Relaxed point defects in BeZnSi2As4 (I-4)

Each is one defect in a periodic cell, named by the atoms that it adds and removes. Nearby atoms may have rearranged, and its site needn't be the most stable one. Unless it was free, the lattice is the bulk crystal's, which may come from another functional.

Co in place of one Si atom (As24Be6CoSi11Zn6, charge -1, atomic moments summing to 1.8 μB), loosely relaxed in r2SCAN:
48
Lattice="2.7319 -8.1958 -5.4053 2.7319 8.1958 -5.4053 8.1958 -2.7319 5.4053" pbc="T T T"
Zn 5.543 -2.808 -8.095
Si 8.182 -0.018 -8.093
Zn 5.461 2.728 -8.102
As 4.047 -1.418 -6.726
As 9.493 -1.401 -6.703
As 6.895 1.368 -6.698
As 4.023 4.095 -6.708
As 6.994 -4.147 -6.646
Si 5.482 -5.455 -5.39
Be 2.736 -2.737 -5.404
Be 8.194 -2.726 -5.37
Si 5.42 0.007 -5.418
Si 10.913 -0.009 -5.411
Be 2.742 2.705 -5.415
Be 2.737 8.18 -5.404
As 6.83 -6.921 -4.089
As 4.082 -4.027 -4.102
As 9.568 -4.031 -4.099
As 6.818 -1.409 -4.12
As 12.303 -1.437 -4.115
As 9.54 1.444 -4.124
As 4.132 1.463 -4.119
As 6.793 4.005 -4.128
As 4.102 6.867 -4.119
Zn 2.755 0.038 -2.763
Zn 8.164 5.425 -2.754
Zn 8.198 -5.47 -2.712
Si 5.461 -2.71 -2.704
Si 10.937 -2.74 -2.7
Zn 8.124 0.06 -2.699
Co 5.471 2.731 -2.706
As 9.629 -6.825 -1.295
As 6.764 -4.103 -1.318
As 4.165 -1.321 -1.317
As 9.619 -1.333 -1.32
As 1.318 1.342 -1.289
As 9.616 4.108 -1.302
As 6.676 1.412 -1.247
Be 5.454 -5.427 -0.012
Si 2.774 -2.737 -0.023
Si 8.196 -2.725 -0.02
Be 5.473 -0.008 0.024
Si 8.196 2.709 0.011
As 9.566 -4.16 1.283
As 6.834 -1.314 1.303
As 9.594 1.27 1.303
Si 8.19 -5.459 2.697
Si 8.21 -0.014 2.716

Co in place of one Si atom (As24Be6CoSi11Zn6, charge +1), relaxed in r2SCAN:
48
Lattice="2.7319 -8.1958 -5.4053 2.7319 8.1958 -5.4053 8.1958 -2.7319 5.4053" pbc="T T T"
Zn 5.46 -2.738 -8.123
As 6.93 -4.115 -6.724
As 4.032 -1.359 -6.687
As 9.477 -1.372 -6.723
As 6.902 1.394 -6.719
As 4.01 4.083 -6.72
Si 5.447 -5.456 -5.425
Be 2.735 -2.72 -5.407
Be 8.209 -2.727 -5.416
Si 5.488 0.019 -5.412
Si 5.429 5.463 -5.43
As 6.829 -6.886 -4.126
As 4.077 -4.023 -4.122
As 9.543 -4.021 -4.105
As 6.836 -1.429 -4.111
As 12.299 -1.425 -4.128
As 9.552 1.447 -4.121
As 4.198 1.536 -4.054
As 6.738 3.947 -4.102
As 4.069 6.893 -4.127
Si 5.449 -8.193 -2.722
Zn 2.723 -5.462 -2.715
Zn 8.182 -5.461 -2.712
Si 5.453 -2.731 -2.711
Si 10.931 -2.717 -2.716
Zn 2.745 0.048 -2.713
Zn 8.185 0.019 -2.719
Co 5.476 2.761 -2.667
Zn 8.15 5.436 -2.724
As 9.617 -6.798 -1.296
As 6.744 -4.105 -1.3
As 4.157 -1.354 -1.309
As 9.636 -1.332 -1.277
As 1.285 1.357 -1.312
As 6.694 1.403 -1.32
As 9.618 4.116 -1.32
Si 8.187 -8.195 -0.018
Be 5.466 -5.475 -0.01
Si 8.178 -2.718 -0.014
Be 5.422 -0.002 -0.012
Be 10.915 0.033 0.01
Si 8.181 2.75 -0.019
As 9.581 -4.131 1.28
As 6.788 -1.298 1.276
As 9.548 1.293 1.297
Si 8.199 -5.441 2.686
Si 8.165 0.006 2.708
Be 8.177 -2.726 5.389

Co in place of one Si atom (As24Be6CoSi11Zn6, charge -3, atomic moments summing to 1.8 μB), loosely relaxed in r2SCAN:
48
Lattice="2.7319 -8.1958 -5.4053 2.7319 8.1958 -5.4053 8.1958 -2.7319 5.4053" pbc="T T T"
Be 5.466 -0.002 -10.763
Zn 5.387 -2.698 -8.07
Zn 5.54 2.699 -8.056
As 6.883 -4.058 -6.704
As 3.958 -1.401 -6.65
As 9.472 -1.398 -6.693
As 4.044 4.082 -6.677
As 6.975 1.401 -6.638
Co 5.463 0 -5.577
Si 5.463 -5.445 -5.419
Be 8.138 -2.716 -5.352
Si 10.909 -0.042 -5.382
Be 2.756 2.719 -5.35
As 6.866 -6.904 -4.164
As 6.756 -1.389 -4.187
As 4.153 1.397 -4.204
As 4.097 -4.032 -4.107
As 9.518 -4.025 -4.139
As 12.29 -1.453 -4.057
As 9.555 1.408 -4.079
As 6.835 4.021 -4.101
As 4.112 6.91 -4.064
Zn 2.789 0.074 -2.756
Si 5.488 -8.114 -2.667
Zn 8.189 -5.473 -2.711
Si 10.906 -2.807 -2.665
Si 5.543 -2.719 -2.734
Zn 8.144 -0.097 -2.741
Si 5.371 2.717 -2.746
Si 10.945 2.721 -2.683
Zn 8.191 5.461 -2.698
As 6.754 1.369 -1.355
As 9.596 -6.858 -1.285
As 6.789 -4.115 -1.268
As 4.181 -1.363 -1.329
As 9.654 -1.333 -1.295
As 1.29 1.337 -1.287
As 9.635 4.102 -1.279
Be 5.509 -5.45 0.005
Be 10.903 -5.497 -0.025
Si 2.75 -2.712 0.012
Si 8.234 -2.731 -0.014
Be 5.486 0.005 -0.044
Si 8.157 2.724 -0.008
As 9.584 -4.171 1.307
As 6.83 -1.307 1.279
As 9.55 1.297 1.282
Si 8.193 -0.009 2.713

Co in place of one Si atom (As24Be6CoSi11Zn6, charge -2, atomic moments summing to 2.5 μB), relaxed in r2SCAN:
48
Lattice="2.7319 -8.1958 -5.4053 2.7319 8.1958 -5.4053 8.1958 -2.7319 5.4053" pbc="T T T"
Be 5.459 -0.002 -10.78
Zn 5.41 -2.701 -8.095
Zn 5.517 2.7 -8.08
As 6.886 -4.05 -6.697
As 4.016 -1.364 -6.673
As 9.484 -1.384 -6.705
As 6.921 1.357 -6.668
As 4.036 4.078 -6.697
Si 5.465 -5.449 -5.417
Be 8.179 -2.725 -5.371
Co 5.462 -0.001 -5.404
Si 10.921 -0.023 -5.4
Be 2.735 2.732 -5.37
As 6.853 -6.904 -4.147
As 4.094 -4.035 -4.108
As 9.538 -4.03 -4.132
As 6.815 -1.446 -4.131
As 12.29 -1.446 -4.083
As 4.098 1.449 -4.138
As 9.556 1.418 -4.105
As 6.83 4.021 -4.108
As 4.107 6.901 -4.098
Si 5.469 -8.144 -2.685
Zn 8.191 -5.471 -2.713
Si 10.924 -2.787 -2.679
Si 5.518 -2.739 -2.712
Zn 8.182 -0.063 -2.73
Zn 2.753 0.041 -2.729
Si 5.395 2.738 -2.715
Si 10.937 2.721 -2.697
Zn 8.189 5.461 -2.708
As 9.618 -6.836 -1.296
As 6.772 -4.129 -1.273
As 4.18 -1.361 -1.322
As 9.649 -1.351 -1.293
As 1.288 1.343 -1.286
As 6.756 1.357 -1.343
As 9.632 4.105 -1.295
Be 5.466 -5.475 -0.012
Be 10.937 -5.472 -0.032
Si 2.743 -2.724 -0.005
Si 8.218 -2.737 -0.012
Be 5.48 0.002 -0.026
Si 8.167 2.726 -0.017
As 9.579 -4.175 1.295
As 6.832 -1.305 1.283
As 9.553 1.303 1.278
Si 8.199 -0.003 2.707

Co in place of one Si atom (As24Be6CoSi11Zn6, atomic moments summing to 1.1 μB), loosely relaxed in r2SCAN:
48
Lattice="2.7319 -8.1958 -5.4053 2.7319 8.1958 -5.4053 8.1958 -2.7319 5.4053" pbc="T T T"
Zn 5.528 -2.807 -8.09
Si 8.193 -0.036 -8.116
As 4.047 -1.401 -6.708
As 9.487 -1.408 -6.703
As 6.908 1.363 -6.741
As 4.005 4.091 -6.738
As 6.984 -4.139 -6.634
Si 5.469 -5.452 -5.383
Be 2.741 -2.731 -5.4
Be 8.201 -2.723 -5.357
Si 5.471 0.008 -5.44
Si 10.919 -0.014 -5.416
As 4.2 1.539 -4.155
As 6.74 3.919 -4.163
As 6.831 -6.912 -4.094
As 4.084 -4.019 -4.098
As 9.564 -4.029 -4.083
As 6.832 -1.401 -4.101
As 12.306 -1.439 -4.121
As 9.549 1.444 -4.133
As 4.086 6.855 -4.122
Zn 2.726 -5.467 -2.711
Zn 8.196 -5.477 -2.702
Si 5.466 -2.714 -2.7
Si 10.94 -2.73 -2.698
Zn 2.798 0.081 -2.729
Zn 8.143 0.072 -2.695
Co 5.468 2.73 -2.676
Zn 8.123 5.373 -2.728
As 9.63 -6.823 -1.287
As 6.761 -4.106 -1.309
As 4.173 -1.339 -1.299
As 9.618 -1.328 -1.308
As 1.318 1.346 -1.286
As 9.618 4.098 -1.303
As 6.698 1.422 -1.237
Be 5.462 -5.474 -0.043
Si 2.723 -2.748 -0.046
Si 8.191 -2.722 -0.015
Be 5.462 -0.007 0.03
Be 10.921 0.006 -0.023
Si 8.202 2.722 0.031
Be 10.929 5.447 -0.006
As 9.597 -4.123 1.284
As 6.798 -1.338 1.31
As 9.579 1.263 1.317
Si 8.198 -5.439 2.675
Si 8.19 -0.023 2.724
